Relaxed surfaces of YMoO3 (Pnma)

Miller indices refer to the conventional cell with roughly a = 5.9 Å, b = 8.1 Å, c = 5.5 Å. A slab's termination, or an adsorbate's site, needn't be the most stable one. Unless it was free, the lattice is the bulk crystal's, which may come from another functional.

A (121) slab with H2O added as an adsorbate (H2Mo12O37Y12), relaxed in r2SCAN with the first 35 atoms held:
63
Lattice="7.9226 0 0 -0.6189 11.0738 0 0 0 23.1993" pbc="T T F"
O 6.984 9.426 6.475
O 3.971 1.897 6.723
O -0.018 3.459 6.707
O 4.181 7.269 6.775
O 2.057 5.389 7.018
Y 5.964 2.808 7.448
Y 2.081 2.891 7.364
Mo -0.268 10.844 7.532
Mo 4.28 0.066 7.592
Mo 0.152 5.315 7.57
O 6.318 0.619 7.71
Mo 3.956 5.538 7.731
Y 2.275 8.094 7.74
O 1.748 10.253 7.666
Y 5.99 8.056 7.763
O 5.975 5.284 8.021
O 0.242 7.335 8.378
O 4.293 9.343 8.632
O 1.126 1.475 8.773
O 3.432 3.812 8.878
O 3.079 6.603 9.239
O 0.499 4.456 9.355
O -0.509 9.962 9.361
O 4.044 0.712 9.481
O 6.248 2.688 9.644
Y 6.218 0.17 10.037
O 5.937 7.469 10.192
Y 1.444 11.071 10.247
Mo 0.309 2.623 10.35
Mo 4.271 2.623 10.35
Mo 0 8.16 10.35
Mo 3.961 8.16 10.35
Y 6.479 5.25 10.452
O 1.985 8.852 10.507
Y 2.324 5.077 10.662
O 2.292 2.54 11.048
O 4.517 4.504 11.238
O 0.12 0.786 11.342
O 0.516 6.376 11.347
O 4.834 9.721 11.462
O 5.105 1.416 11.816
O 7.436 3.796 11.933
O 3.624 7.005 12.077
O -0.244 8.98 12.337
O 1.948 11.001 12.682
Y 5.644 8.221 12.943
Y 1.939 8.339 12.899
O 2.206 4.618 12.957
Mo 3.978 10.78 12.984
O 6.182 6.087 13.068
Mo -0.153 11.027 13.139
Y 2.597 2.448 13.242
Mo 4.217 5.246 13.163
Mo 0.279 5.488 13.159
Y 6.434 2.372 13.316
O 5.868 10.957 13.692
O 4.564 3.323 13.945
O 0.638 1.802 13.988
O 3.759 9.047 13.964
O 1.112 6.873 14.257
H 2.449 6.36 14.824
O 3.42 6.081 15.059
H 3.809 6.878 15.436

A (121) slab with H2O added as an adsorbate (H2Mo12O37Y12), relaxed in r2SCAN with the first 35 atoms held:
63
Lattice="7.9226 0 0 -0.6189 11.0738 0 0 0 23.1993" pbc="T T F"
O 6.984 9.426 6.475
O 3.971 1.897 6.723
O -0.018 3.459 6.707
O 4.181 7.269 6.775
O 2.057 5.389 7.018
Y 5.964 2.808 7.448
Y 2.081 2.891 7.364
Mo -0.268 10.844 7.532
Mo 4.28 0.066 7.592
Mo 0.152 5.315 7.57
O 6.318 0.619 7.71
Mo 3.956 5.538 7.731
Y 2.275 8.094 7.74
O 1.748 10.253 7.666
Y 5.99 8.056 7.763
O 5.975 5.284 8.021
O 0.242 7.335 8.378
O 4.293 9.343 8.632
O 1.126 1.475 8.773
O 3.432 3.812 8.878
O 3.079 6.603 9.239
O 0.499 4.456 9.355
O -0.509 9.962 9.361
O 4.044 0.712 9.481
O 6.248 2.688 9.644
Y 6.218 0.17 10.037
O 5.937 7.469 10.192
Y 1.444 11.071 10.247
Mo 0.309 2.623 10.35
Mo 4.271 2.623 10.35
Mo 0 8.16 10.35
Mo 3.961 8.16 10.35
Y 6.479 5.25 10.452
O 1.985 8.852 10.507
Y 2.324 5.077 10.662
O 2.294 2.534 11.062
O 4.503 4.528 11.229
O 0.075 0.842 11.389
O 0.486 6.365 11.387
O 4.932 9.664 11.495
O 5.038 1.409 11.804
O 7.417 3.798 11.953
O 3.492 6.912 12.015
O -0.187 8.993 12.219
O 1.914 10.936 12.688
Y 1.971 8.313 12.885
Mo 3.927 10.74 12.9
O 2.194 4.595 13.013
Mo 4.258 5.198 13.107
Mo 0.239 5.41 13.141
O 6.166 6.131 13.167
Y 5.82 8.394 13.221
Mo -0.164 10.886 13.188
Y 6.465 2.25 13.29
Y 2.584 2.402 13.25
O 5.786 10.991 13.638
O 4.611 3.345 13.945
O 3.751 9.021 13.93
O 0.646 1.768 13.987
O 1.046 6.85 14.378
O -0.325 9.24 14.696
H 0.453 7.486 14.819
H -0.513 9.591 15.572

A (121) slab with H2O added as an adsorbate (H2Mo12O37Y12), relaxed in r2SCAN with the first 35 atoms held:
63
Lattice="7.9226 0 0 -0.6189 11.0738 0 0 0 23.1993" pbc="T T F"
O 6.984 9.426 6.475
O 3.971 1.897 6.723
O -0.018 3.459 6.707
O 4.181 7.269 6.775
O 2.057 5.389 7.018
Y 5.964 2.808 7.448
Y 2.081 2.891 7.364
Mo -0.268 10.844 7.532
Mo 4.28 0.066 7.592
Mo 0.152 5.315 7.57
O 6.318 0.619 7.71
Mo 3.956 5.538 7.731
Y 2.275 8.094 7.74
O 1.748 10.253 7.666
Y 5.99 8.056 7.763
O 5.975 5.284 8.021
O 0.242 7.335 8.378
O 4.293 9.343 8.632
O 1.126 1.475 8.773
O 3.432 3.812 8.878
O 3.079 6.603 9.239
O 0.499 4.456 9.355
O -0.509 9.962 9.361
O 4.044 0.712 9.481
O 6.248 2.688 9.644
Y 6.218 0.17 10.037
O 5.937 7.469 10.192
Y 1.444 11.071 10.247
Mo 0.309 2.623 10.35
Mo 4.271 2.623 10.35
Mo 0 8.16 10.35
Mo 3.961 8.16 10.35
Y 6.479 5.25 10.452
O 1.985 8.852 10.507
Y 2.324 5.077 10.662
O 2.297 2.51 11.025
O 4.505 4.537 11.221
O -0.033 0.902 11.419
O 0.531 6.356 11.379
O 4.747 9.756 11.47
O 4.923 1.481 11.948
O 7.486 3.799 11.916
O 3.648 6.98 12.069
O -0.259 8.967 12.285
O 1.982 10.885 12.559
Y 5.659 8.154 12.89
Y 1.981 8.35 12.915
O 2.243 4.531 12.974
O 6.197 6.016 13.046
Y 2.874 2.336 13.139
Mo 4.247 5.178 13.107
Mo 4.082 10.796 13.126
Mo 0.264 5.38 13.219
Y 6.564 2.331 13.311
Mo -0.033 10.796 13.261
O 6.533 0.026 13.813
O 4.663 3.376 13.963
O 3.885 9.02 13.96
O 0.906 1.699 14.143
O 1.05 6.808 14.082
O 7.465 4.096 14.634
H 6.697 4.509 15.048
H 0.811 1.773 15.098

A (121) slab with NH3 added as an adsorbate (H3Mo12NO36Y12), relaxed in r2SCAN with the first 35 atoms held:
64
Lattice="7.9226 0 0 -0.6189 11.0738 0 0 0 23.1993" pbc="T T F"
O 6.984 9.426 6.475
O 3.971 1.897 6.723
O -0.018 3.459 6.707
O 4.181 7.269 6.775
O 2.057 5.389 7.018
Y 5.964 2.808 7.448
Y 2.081 2.891 7.364
Mo -0.268 10.844 7.532
Mo 4.28 0.066 7.592
Mo 0.152 5.315 7.57
O 6.318 0.619 7.71
Mo 3.956 5.538 7.731
Y 2.275 8.094 7.74
O 1.748 10.253 7.666
Y 5.99 8.056 7.763
O 5.975 5.284 8.021
O 0.242 7.335 8.378
O 4.293 9.343 8.632
O 1.126 1.475 8.773
O 3.432 3.812 8.878
O 3.079 6.603 9.239
O 0.499 4.456 9.355
O -0.509 9.962 9.361
O 4.044 0.712 9.481
O 6.248 2.688 9.644
Y 6.218 0.17 10.037
O 5.937 7.469 10.192
Y 1.444 11.071 10.247
Mo 0.309 2.623 10.35
Mo 4.271 2.623 10.35
Mo 0 8.16 10.35
Mo 3.961 8.16 10.35
Y 6.479 5.25 10.452
O 1.985 8.852 10.507
Y 2.324 5.077 10.662
O 2.29 2.549 11.046
O 4.512 4.502 11.231
O 0.12 0.788 11.344
O 0.517 6.373 11.344
O 4.832 9.726 11.462
O 5.094 1.426 11.83
O 7.437 3.792 11.929
O 3.626 6.999 12.075
O -0.244 8.995 12.324
O 1.947 11.008 12.685
Y 5.65 8.225 12.933
Y 1.933 8.321 12.912
O 2.215 4.629 12.976
O 6.188 6.093 13.035
Mo 3.976 10.78 12.989
Mo -0.154 11.027 13.14
Y 2.599 2.451 13.23
Mo 4.238 5.252 13.166
Mo 0.276 5.496 13.163
Y 6.442 2.383 13.318
O 5.867 10.967 13.7
O 0.645 1.807 13.99
O 4.563 3.331 13.985
O 3.758 9.041 13.96
O 1.027 6.897 14.248
H 2.621 6.255 15.063
N 3.629 6.044 15.18
H 4.05 6.892 15.546
H 3.74 5.314 15.877

A (121) slab with NH3 added as an adsorbate (H3Mo12NO36Y12), relaxed in r2SCAN with the first 35 atoms held:
64
Lattice="7.9226 0 0 -0.6189 11.0738 0 0 0 23.1993" pbc="T T F"
O 6.984 9.426 6.475
O 3.971 1.897 6.723
O -0.018 3.459 6.707
O 4.181 7.269 6.775
O 2.057 5.389 7.018
Y 5.964 2.808 7.448
Y 2.081 2.891 7.364
Mo -0.268 10.844 7.532
Mo 4.28 0.066 7.592
Mo 0.152 5.315 7.57
O 6.318 0.619 7.71
Mo 3.956 5.538 7.731
Y 2.275 8.094 7.74
O 1.748 10.253 7.666
Y 5.99 8.056 7.763
O 5.975 5.284 8.021
O 0.242 7.335 8.378
O 4.293 9.343 8.632
O 1.126 1.475 8.773
O 3.432 3.812 8.878
O 3.079 6.603 9.239
O 0.499 4.456 9.355
O -0.509 9.962 9.361
O 4.044 0.712 9.481
O 6.248 2.688 9.644
Y 6.218 0.17 10.037
O 5.937 7.469 10.192
Y 1.444 11.071 10.247
Mo 0.309 2.623 10.35
Mo 4.271 2.623 10.35
Mo 0 8.16 10.35
Mo 3.961 8.16 10.35
Y 6.479 5.25 10.452
O 1.985 8.852 10.507
Y 2.324 5.077 10.662
O 2.293 2.566 11.052
O 4.497 4.535 11.21
O 0.118 0.795 11.343
O 0.523 6.366 11.35
O 4.841 9.719 11.472
O 5.107 1.437 11.82
O 7.427 3.768 11.927
O 3.626 6.968 12.071
O -0.25 8.971 12.335
O 1.932 11.048 12.649
Y 1.914 8.234 12.915
O 2.226 4.618 12.999
O 6.183 6.026 12.993
Y 5.632 8.203 13.028
Mo 3.947 10.784 12.963
Mo 4.265 5.165 13.101
Mo -0.168 10.999 13.121
Y 2.577 2.42 13.244
Mo 0.275 5.457 13.16
Y 6.456 2.346 13.332
O 5.853 10.962 13.697
O 3.661 9.079 13.925
O 0.636 1.785 13.996
O 4.571 3.348 13.989
O 0.951 6.863 14.271
H 7.443 7.679 15.208
N 6.503 8.091 15.332
H 6.577 8.993 15.789
H 5.977 7.492 15.959

A (121) slab with H2O added as an adsorbate (H2Mo12O37Y12), relaxed in HSE06+D4 with the first 35 atoms held:
63
Lattice="7.9226 0 0 -0.6189 11.0738 0 0 0 23.1993" pbc="T T F"
O 6.984 9.426 6.475
O 3.971 1.897 6.723
O -0.018 3.459 6.707
O 4.181 7.269 6.775
O 2.057 5.389 7.018
Y 5.964 2.808 7.448
Y 2.081 2.891 7.364
Mo -0.268 10.844 7.532
Mo 4.28 0.066 7.592
Mo 0.152 5.315 7.57
O 6.318 0.619 7.71
Mo 3.956 5.538 7.731
Y 2.275 8.094 7.74
O 1.748 10.253 7.666
Y 5.99 8.056 7.763
O 5.975 5.284 8.021
O 0.242 7.335 8.378
O 4.293 9.343 8.632
O 1.126 1.475 8.773
O 3.432 3.812 8.878
O 3.079 6.603 9.239
O 0.499 4.456 9.355
O -0.509 9.962 9.361
O 4.044 0.712 9.481
O 6.248 2.688 9.644
Y 6.218 0.17 10.037
O 5.937 7.469 10.192
Y 1.444 11.071 10.247
Mo 0.309 2.623 10.35
Mo 4.271 2.623 10.35
Mo 0 8.16 10.35
Mo 3.961 8.16 10.35
Y 6.479 5.25 10.452
O 1.985 8.852 10.507
Y 2.324 5.077 10.662
O 2.29 2.551 11.035
O 4.519 4.501 11.218
O 0.12 0.792 11.315
O 0.518 6.377 11.327
O 4.849 9.711 11.438
O 5.108 1.406 11.787
O 7.436 3.799 11.917
O 3.621 6.985 12.046
O -0.238 8.985 12.335
O 1.951 11.019 12.652
O 2.2 4.618 12.926
Y 5.646 8.196 12.886
Y 1.953 8.318 12.869
Mo 3.983 10.771 12.924
O 6.175 6.074 13.033
Mo 4.214 5.233 13.124
Mo 0.277 5.487 13.12
Mo -0.158 11.031 13.097
Y 2.569 2.465 13.205
Y 6.423 2.358 13.266
O 5.857 11.011 13.65
O 0.626 1.813 13.934
O 4.547 3.295 13.891
O 3.78 9.02 13.89
O 1.125 6.869 14.213
H 2.454 6.356 14.777
O 3.429 6.094 15.005
H 3.812 6.902 15.355

A (121) slab with NH3 added as an adsorbate (H3Mo12NO36Y12), relaxed in HSE06+D4 with the first 35 atoms held:
64
Lattice="7.9226 0 0 -0.6189 11.0738 0 0 0 23.1993" pbc="T T F"
O 6.984 9.426 6.475
O 3.971 1.897 6.723
O -0.018 3.459 6.707
O 4.181 7.269 6.775
O 2.057 5.389 7.018
Y 5.964 2.808 7.448
Y 2.081 2.891 7.364
Mo -0.268 10.844 7.532
Mo 4.28 0.066 7.592
Mo 0.152 5.315 7.57
O 6.318 0.619 7.71
Mo 3.956 5.538 7.731
Y 2.275 8.094 7.74
O 1.748 10.253 7.666
Y 5.99 8.056 7.763
O 5.975 5.284 8.021
O 0.242 7.335 8.378
O 4.293 9.343 8.632
O 1.126 1.475 8.773
O 3.432 3.812 8.878
O 3.079 6.603 9.239
O 0.499 4.456 9.355
O -0.509 9.962 9.361
O 4.044 0.712 9.481
O 6.248 2.688 9.644
Y 6.218 0.17 10.037
O 5.937 7.469 10.192
Y 1.444 11.071 10.247
Mo 0.309 2.623 10.35
Mo 4.271 2.623 10.35
Mo 0 8.16 10.35
Mo 3.961 8.16 10.35
Y 6.479 5.25 10.452
O 1.985 8.852 10.507
Y 2.324 5.077 10.662
O 2.289 2.561 11.035
O 4.515 4.5 11.207
O 0.119 0.794 11.319
O 0.52 6.374 11.323
O 4.853 9.712 11.438
O 5.104 1.414 11.796
O 7.44 3.795 11.915
O 3.622 6.978 12.045
O -0.236 8.998 12.323
O 1.951 11.04 12.654
O 2.211 4.63 12.945
Y 5.653 8.201 12.884
Y 1.944 8.289 12.885
Mo 3.978 10.769 12.921
O 6.182 6.08 13.006
Mo 4.236 5.236 13.127
Mo 0.276 5.497 13.125
Mo -0.157 11.032 13.098
Y 2.567 2.47 13.198
Y 6.431 2.365 13.268
O 5.854 11.014 13.655
O 0.631 1.815 13.943
O 4.549 3.303 13.928
O 3.773 9.016 13.887
O 1.035 6.895 14.215
H 2.621 6.248 15.008
N 3.631 6.049 15.122
H 4.043 6.916 15.451
H 3.756 5.348 15.842
